Relaxed crystal structures

InTe (Pnnm), relaxed in r2SCAN:
{"group": "Pnnm", "cell": {"a": 5.123, "b": 11.681, "c": 4.448}, "sites": [["In", "4g", 0.1073, 0.1129, 0], ["Te", "4g", 0.0393, 0.6506, 0]]}

LiTaRhIn (F-43m), relaxed in r2SCAN:
{"group": "F-43m", "cell": {"a": 6.302}, "sites": [["In", "4a", 0, 0, 0], ["Ta", "4b", 0.5, 0.5, 0.5], ["Rh", "4c", 0.25, 0.25, 0.25], ["Li", "4d", 0.75, 0.75, 0.75]]}

LiNbCoIn (F-43m), relaxed in r2SCAN:
{"group": "F-43m", "cell": {"a": 6.127}, "sites": [["In", "4a", 0, 0, 0], ["Nb", "4b", 0.5, 0.5, 0.5], ["Co", "4c", 0.25, 0.25, 0.25], ["Li", "4d", 0.75, 0.75, 0.75]]}

Li2TaNbRh2In2 (R3m), relaxed in r2SCAN:
{"group": "R3m", "cell": {"a": 4.46, "c": 21.85}, "sites": [["In", "3a", 0, 0, 0], ["Rh", "3a", 0, 0, 0.1245], ["Nb", "3a", 0, 0, 0.2502], ["Li", "3a", 0, 0, 0.375], ["In", "3a", 0, 0, 0.5002], ["Rh", "3a", 0, 0, 0.6256], ["Ta", "3a", 0, 0, 0.75], ["Li", "3a", 0, 0, 0.8752]]}

InGaTe2 (P63mc), relaxed in HSEsol:
{"group": "P6_3mc", "cell": {"a": 4.155, "c": 17.552}, "sites": [["Ga", "2b", "1/3", "2/3", 0.166], ["In", "2b", "1/3", "2/3", 0.314], ["Te", "2b", "1/3", "2/3", 0.5972], ["Te", "2b", "1/3", "2/3", 0.8954]]}

InGaTeSe (P63mc), relaxed in HSEsol:
{"group": "P6_3mc", "cell": {"a": 4.026, "c": 17.061}, "sites": [["Ga", "2b", "1/3", "2/3", 0.1746], ["In", "2b", "1/3", "2/3", 0.3271], ["Te", "2b", "1/3", "2/3", 0.6009], ["Se", "2b", "1/3", "2/3", 0.8996]]}

Li2TaNbRh2In2 (P-4m2), relaxed in HSEsol:
{"group": "P-4m2", "cell": {"a": 4.407, "c": 12.469}, "sites": [["Rh", "1a", 0, 0, 0], ["Rh", "2f", 0.5, 0.5, 0.2509], ["Rh", "1d", 0, 0, 0.5], ["Li", "1b", 0.5, 0.5, 0], ["Li", "2e", 0, 0, 0.2499], ["Li", "1c", 0.5, 0.5, 0.5], ["Nb", "2g", 0, 0.5, 0.1249], ["Ta", "2g", 0, 0.5, 0.6251], ["In", "2g", 0, 0.5, 0.3752], ["In", "2g", 0, 0.5, 0.8748]]}

Li2TaNbRh2In2 (I-42d), relaxed in HSEsol:
{"group": "I-42d", "cell": {"a": 6.234, "c": 12.465}, "sites": [["Nb", "4a", 0, 0, 0], ["Ta", "4b", 0, 0, 0.5], ["In", "8c", 0, 0, 0.2497], ["Rh", "8d", 0.252, 0.25, 0.125], ["Li", "8d", 0.7508, 0.25, 0.125]]}

InAlTe2 (P63mc), relaxed in HSEsol:
{"group": "P6_3mc", "cell": {"a": 4.163, "c": 17.783}, "sites": [["Al", "2b", "1/3", "2/3", 0.167], ["In", "2b", "1/3", "2/3", 0.3158], ["Te", "2b", "1/3", "2/3", 0.5995], ["Te", "2b", "1/3", "2/3", 0.8964]]}

In2GaAlTe4 (P3m1), relaxed in r2SCAN:
{"group": "P3m1", "cell": {"a": 4.206, "c": 18.125}, "sites": [["Te", "1c", "2/3", "1/3", 0.1001], ["Ga", "1b", "1/3", "2/3", 0.1671], ["In", "1b", "1/3", "2/3", 0.3115], ["Te", "1c", "2/3", "1/3", 0.3912], ["Te", "1b", "1/3", "2/3", 0.6001], ["Al", "1c", "2/3", "1/3", 0.6669], ["In", "1c", "2/3", "1/3", 0.8137], ["Te", "1b", "1/3", "2/3", 0.8937]]}
